Relaxed structures from a DFT study of these cases:
- (cyclopentadienyl)tris(dimethylamido)hafnium adsorbed on a full inhibitor layer of 1,2,4-triazole (bound by triazole → C2H2N3* + ½ H2; 5.4 per nm²) on bare Cu(111)
- the reaction HfCp(NMe2)3 → C11H22HfN3* + H* (by C-H scission; HfCp(NMe2)3 = (cyclopentadienyl)tris(dimethylamido)hafnium) at a full inhibitor layer of 1,2,4-triazole (bound by triazole → C2H2N3* + ½ H2; 5.4 per nm²) on bare Cu(111)
- the reaction HfCp(NMe2)3 → Hf(C5H5)(NMe2)2* + NMe2* (HfCp(NMe2)3 = (cyclopentadienyl)tris(dimethylamido)hafnium) at a full inhibitor layer of 1,2,4-triazole (bound by triazole → C2H2N3* + ½ H2; 5.4 per nm²) on bare Cu(111)
- the reaction [C2H2N3]* + HfCp(NMe2)3 → NMe2* + [C2H2N3]Hf(C5H5)(NMe2)2* (HfCp(NMe2)3 = (cyclopentadienyl)tris(dimethylamido)hafnium) at a full inhibitor layer of 1,2,4-triazole (bound by triazole → C2H2N3* + ½ H2; 5.4 per nm²) on bare Cu(111)
- (cyclopentadienyl)tris(dimethylamido)hafnium adsorbed on a full inhibitor layer of 1,2,4-triazole (bound by triazole → C2H2N3* + ½ H2; 5.4 per nm²), less one molecule per cell, on bare Cu(111)
- the reaction HfCp(NMe2)3 → C11H22HfN3* + H* (by C-H scission; HfCp(NMe2)3 = (cyclopentadienyl)tris(dimethylamido)hafnium) at a full inhibitor layer of 1,2,4-triazole (bound by triazole → C2H2N3* + ½ H2; 5.4 per nm²), less one molecule per cell, on bare Cu(111)

They can include metastable forms and reference structures, such as a clean host or a free molecule. Learned potentials proposed many of the starting structures, and made any amorphous part.

A slab (C25Cu108H37HfN24), relaxed in r2SCAN+rVV10 with the first 54 atoms held:
195
Lattice="13.0813 0 0 -6.5407 11.3288 0 0 0 30" pbc="T T F"
Cu 2.907 0 6
Cu 7.267 0 6
Cu 11.628 0 6
Cu 0.727 1.259 6
Cu 5.087 1.259 6
Cu 9.448 1.259 6
Cu -1.454 2.518 6
Cu 2.907 2.518 6
Cu 7.267 2.518 6
Cu 0.727 3.776 6
Cu 5.087 3.776 6
Cu 9.448 3.776 6
Cu -1.454 5.035 6
Cu 2.907 5.035 6
Cu 7.267 5.035 6
Cu -3.634 6.294 6
Cu 0.727 6.294 6
Cu 5.087 6.294 6
Cu -1.454 7.553 6
Cu 2.907 7.553 6
Cu 7.267 7.553 6
Cu -3.634 8.811 6
Cu 0.727 8.811 6
Cu 5.087 8.811 6
Cu -5.814 10.07 6
Cu -1.453 10.07 6
Cu 2.907 10.07 6
Cu 1.454 0 8.056
Cu 5.814 0 8.056
Cu 10.174 0 8.056
Cu -0.727 1.259 8.056
Cu 3.634 1.259 8.056
Cu 7.994 1.259 8.056
Cu 1.454 2.518 8.056
Cu 5.814 2.518 8.056
Cu 10.174 2.518 8.056
Cu -0.727 3.776 8.056
Cu 3.634 3.776 8.056
Cu 7.994 3.776 8.056
Cu -2.907 5.035 8.056
Cu 1.454 5.035 8.056
Cu 5.814 5.035 8.056
Cu -0.727 6.294 8.056
Cu 3.634 6.294 8.056
Cu 7.994 6.294 8.056
Cu -2.907 7.553 8.056
Cu 1.454 7.553 8.056
Cu 5.814 7.553 8.056
Cu -5.087 8.811 8.056
Cu -0.727 8.811 8.056
Cu 3.634 8.811 8.056
Cu -2.907 10.07 8.056
Cu 1.454 10.07 8.056
Cu 5.814 10.07 8.056
Cu -0.001 7.548 10.034
Cu 6.527 1.24 10.056
Cu 10.879 1.273 10.121
Cu -0.007 2.474 10.115
Cu 4.329 2.522 10.107
Cu 8.701 2.487 10.103
Cu 2.169 3.737 10.082
Cu 6.524 3.753 10.148
Cu 10.907 3.755 10.086
Cu 0.003 5.033 10.063
Cu 4.361 5.003 10.081
Cu 8.708 5.035 10.101
Cu -2.201 6.292 10.102
Cu 2.184 6.311 10.097
Cu 6.563 6.257 10.105
Cu 4.359 7.552 10.097
Cu -2.217 8.786 10.111
Cu 6.546 8.774 10.093
Cu 0.004 10.07 10.105
Cu 4.327 10.056 10.1
Cu -2.221 11.306 10.067
Cu 6.55 11.305 10.1
Cu 2.164 1.243 10.186
Cu 8.718 7.538 10.176
Cu 2.184 8.804 10.152
Cu -4.38 10.049 10.17
Cu 2.18 11.317 10.18
Cu 11.586 0.004 12.037
Cu 5.033 1.241 12.009
Cu 9.457 3.75 12.04
Cu 2.875 5.024 12.047
Cu 5.085 6.233 12.045
Cu 7.224 2.433 12.108
Cu 0.72 3.814 12.062
Cu -1.425 5.04 12.065
Cu 0.722 6.286 12.123
Cu -1.406 7.542 12.12
Cu 0.686 8.799 12.119
Cu 5.051 8.833 12.09
Cu -1.474 10.052 12.066
Cu 2.925 0.011 12.199
Cu 0.703 1.188 12.222
Cu 9.524 1.283 12.233
Cu 2.836 2.52 12.226
Cu -1.455 2.6 12.186
Cu 5.082 3.759 12.214
Cu 7.259 4.915 12.202
Cu -3.533 6.265 12.213
Cu 7.268 7.407 12.155
Cu 2.953 7.461 12.19
Cu 7.212 10.026 12.156
Cu 0.623 11.293 12.165
Cu -3.629 8.748 12.258
Cu 2.851 10.081 12.276
H 0.046 7.548 13.064
N 6.179 9.171 13.81
N 7.439 1.033 13.868
N 6.735 7.919 13.997
N 8.777 1.271 14.108
N 0.104 1.445 14.126
N -0.863 2.419 14.056
N 3.25 3.041 14.109
N 4.484 3.653 14.119
N 7.995 4.936 14.056
N 9.103 5.747 14.079
N 3.033 7.996 14.094
N -3.405 10.791 14.081
N 2.704 9.326 14.207
N -3.657 9.444 14.153
H -1.378 7.766 14.726
H -0.282 5.803 14.751
C 5.774 9.569 15.03
C 6.843 1.053 15.07
H 5.78 0.892 15.181
C 2.637 3.451 15.222
C 4.514 4.376 15.239
H 5.272 10.511 15.188
C -1.189 2.704 15.314
C 7.929 4.38 15.269
C 9.608 5.622 15.305
C 2.878 7.46 15.291
C 6.626 7.675 15.295
C -3.218 11.198 15.337
C 0.267 1.201 15.427
C 8.876 1.42 15.425
H 1.641 3.138 15.492
H 7.165 3.672 15.545
H 5.353 4.998 15.508
H 3.067 6.421 15.515
C -3.628 9.149 15.453
C 2.351 9.5 15.473
H 3.516 0.901 15.587
H -1.94 3.441 15.565
H -2.59 6.15 15.624
C -0.798 8.095 15.589
H 0.959 0.464 15.805
C 0.009 5.909 15.803
H 6.992 6.767 15.753
H -3.818 8.156 15.826
H 9.81 1.611 15.927
H 1.021 5.523 15.938
H -0.873 9.136 15.884
H 2.023 10.441 15.881
N 3.392 4.272 15.964
N 6.041 8.68 15.977
N 7.697 1.285 16.065
N 8.91 4.788 16.086
N -0.516 1.964 16.207
N -0.049 7.3 16.241
N 2.446 8.362 16.197
N -3.349 10.207 16.229
H -0.641 5.306 16.437
H 0.036 10.619 17.202
H 4.456 7.425 17.272
H 0.162 4.043 18.071
H 4.767 5.891 18.115
Hf 1.259 7.699 18.145
C 0.277 10.083 18.106
C 4.392 6.919 18.228
H 1.782 4.716 18.326
H 2.407 10.651 18.434
H -1.773 5.347 18.456
H -1.638 9.092 18.621
C 0.764 4.702 18.714
N 0.201 6.046 18.783
N 3.041 6.911 18.75
C 1.523 10.129 18.77
H 5.079 7.443 18.908
C -0.606 9.291 18.869
C -1.189 5.943 19.178
H -1.665 6.919 19.257
H 0.775 4.235 19.71
C 0.098 8.836 20.01
C 1.415 9.359 19.951
H 3.45 5.326 20.09
H -1.291 5.432 20.146
C 3.071 6.358 20.099
H 2.077 6.342 20.55
H 3.737 6.944 20.748
H 2.2 9.188 20.671
H -0.295 8.204 20.791

A slab (C25Cu108H37HfN24), relaxed in r2SCAN+rVV10 with the first 54 atoms held:
195
Lattice="13.0813 0 0 -6.5407 11.3288 0 0 0 30" pbc="T T F"
Cu 2.907 0 6
Cu 7.267 0 6
Cu 11.628 0 6
Cu 0.727 1.259 6
Cu 5.087 1.259 6
Cu 9.448 1.259 6
Cu -1.454 2.518 6
Cu 2.907 2.518 6
Cu 7.267 2.518 6
Cu 0.727 3.776 6
Cu 5.087 3.776 6
Cu 9.448 3.776 6
Cu -1.454 5.035 6
Cu 2.907 5.035 6
Cu 7.267 5.035 6
Cu -3.634 6.294 6
Cu 0.727 6.294 6
Cu 5.087 6.294 6
Cu -1.454 7.553 6
Cu 2.907 7.553 6
Cu 7.267 7.553 6
Cu -3.634 8.811 6
Cu 0.727 8.811 6
Cu 5.087 8.811 6
Cu -5.814 10.07 6
Cu -1.453 10.07 6
Cu 2.907 10.07 6
Cu 1.454 0 8.056
Cu 5.814 0 8.056
Cu 10.174 0 8.056
Cu -0.727 1.259 8.056
Cu 3.634 1.259 8.056
Cu 7.994 1.259 8.056
Cu 1.454 2.518 8.056
Cu 5.814 2.518 8.056
Cu 10.174 2.518 8.056
Cu -0.727 3.776 8.056
Cu 3.634 3.776 8.056
Cu 7.994 3.776 8.056
Cu -2.907 5.035 8.056
Cu 1.454 5.035 8.056
Cu 5.814 5.035 8.056
Cu -0.727 6.294 8.056
Cu 3.634 6.294 8.056
Cu 7.994 6.294 8.056
Cu -2.907 7.553 8.056
Cu 1.454 7.553 8.056
Cu 5.814 7.553 8.056
Cu -5.087 8.811 8.056
Cu -0.727 8.811 8.056
Cu 3.634 8.811 8.056
Cu -2.907 10.07 8.056
Cu 1.454 10.07 8.056
Cu 5.814 10.07 8.056
Cu 6.536 1.223 10.062
Cu 10.871 1.272 10.128
Cu -0.014 2.472 10.12
Cu 4.329 2.509 10.101
Cu 8.714 2.483 10.083
Cu 2.164 3.732 10.08
Cu 6.52 3.765 10.124
Cu 10.908 3.754 10.09
Cu -0.003 5.016 10.054
Cu 4.351 4.995 10.08
Cu 8.703 5.031 10.098
Cu -2.198 6.296 10.101
Cu 2.188 6.303 10.093
Cu 6.555 6.253 10.106
Cu -0.004 7.536 10.054
Cu 4.347 7.547 10.107
Cu -2.224 8.785 10.095
Cu 6.539 8.767 10.085
Cu 0.005 10.068 10.086
Cu 4.33 10.052 10.093
Cu -2.206 11.288 10.085
Cu 6.544 11.305 10.096
Cu 2.162 1.24 10.165
Cu 8.714 7.535 10.16
Cu 2.173 8.799 10.164
Cu -4.382 10.044 10.15
Cu 2.183 11.31 10.183
Cu 11.571 0.018 12.038
Cu 5.071 1.235 12.021
Cu 7.257 2.464 12.043
Cu 9.455 3.751 12.037
Cu 5.064 6.231 12.048
Cu 0.706 3.799 12.072
Cu 2.872 5.007 12.053
Cu -1.417 5.052 12.07
Cu 0.72 6.253 12.084
Cu 7.257 7.394 12.146
Cu -1.412 7.533 12.141
Cu 0.691 8.765 12.125
Cu 5.054 8.813 12.091
Cu -1.457 10.019 12.102
Cu 7.198 10.033 12.126
Cu 2.934 0.014 12.158
Cu 0.7 1.186 12.216
Cu 2.836 2.513 12.204
Cu -1.473 2.595 12.21
Cu 5.108 3.739 12.184
Cu 7.263 4.921 12.232
Cu -3.537 6.265 12.176
Cu 2.899 7.441 12.231
Cu -3.667 8.75 12.233
Cu 0.643 11.289 12.169
Cu 9.474 1.293 12.267
Cu 2.886 10.064 12.258
H -0.725 8.795 13.098
N 6.246 9.193 13.793
N 7.492 0.57 14.01
N 9.167 5.761 14.035
N 6.791 7.939 13.999
N -3.409 10.811 14.026
N 8.705 1.203 14.137
N 0.153 1.487 14.126
N -0.831 2.447 14.078
N 3.237 3.098 14.069
N 4.499 3.65 14.066
N 8.029 4.995 14.105
N 2.99 7.999 14.139
N -3.629 9.46 14.128
N 2.908 9.372 14.187
C 5.953 9.662 15.016
C 6.925 0.609 15.213
C 2.642 3.577 15.166
C 4.562 4.41 15.156
C 9.755 5.653 15.225
H 5.495 10.626 15.159
C -1.102 2.756 15.346
C 8.022 4.485 15.339
C 6.778 7.759 15.309
H 0.498 8.878 15.284
C -3.147 11.241 15.257
H 5.952 0.18 15.399
C 0.378 1.276 15.423
C 8.774 1.573 15.416
H 1.629 3.331 15.441
H 5.43 5.004 15.393
H -2.388 6.141 15.445
C 2.999 7.57 15.393
C -3.501 9.182 15.423
H 3.598 0.95 15.472
C 2.876 9.685 15.471
H -1.829 3.507 15.618
H 7.257 3.811 15.69
H 3.045 6.53 15.686
H 1.098 0.559 15.784
H 9.619 2.098 15.829
H 7.149 6.863 15.783
H -3.632 8.189 15.819
H 2.811 10.695 15.838
N 3.437 4.381 15.883
H -1.112 8.639 15.974
N 6.272 8.813 15.984
N 7.69 1.22 16.128
N 9.073 4.877 16.078
C -0.048 8.473 16.138
N -0.381 2.042 16.222
H 0.16 7.402 16.176
N -3.2 10.259 16.168
N 2.927 8.596 16.267
H 4.937 5.737 17.423
H 5.062 7.511 17.433
N 0.41 9.111 17.371
H -1.335 10.223 17.462
H 4.748 10.413 17.622
C -0.362 9.975 17.893
C 4.817 6.639 18.036
H 8.916 0.318 18.079
H 0.617 6.446 18.229
C 4.128 10.318 18.501
N 3.472 6.716 18.578
Hf 2.433 8.473 18.565
C 2.886 10.96 18.741
H 3.248 4.63 18.753
H 5.563 6.573 18.845
H -0.05 10.466 18.809
H -0.849 7.175 18.922
C 0.156 6.792 19.164
C 3.226 5.53 19.382
C 4.428 9.503 19.613
H 5.3 8.878 19.721
H 0.027 5.897 19.788
N 0.977 7.792 19.824
H 2.264 5.583 19.886
C 2.423 10.539 20.007
H 4.003 5.412 20.152
C 3.366 9.626 20.541
H 1.509 10.855 20.486
H -0.619 8.608 20.945
C 0.382 8.164 21.083
H 3.297 9.113 21.489
H 0.999 8.885 21.616
H 0.248 7.289 21.735
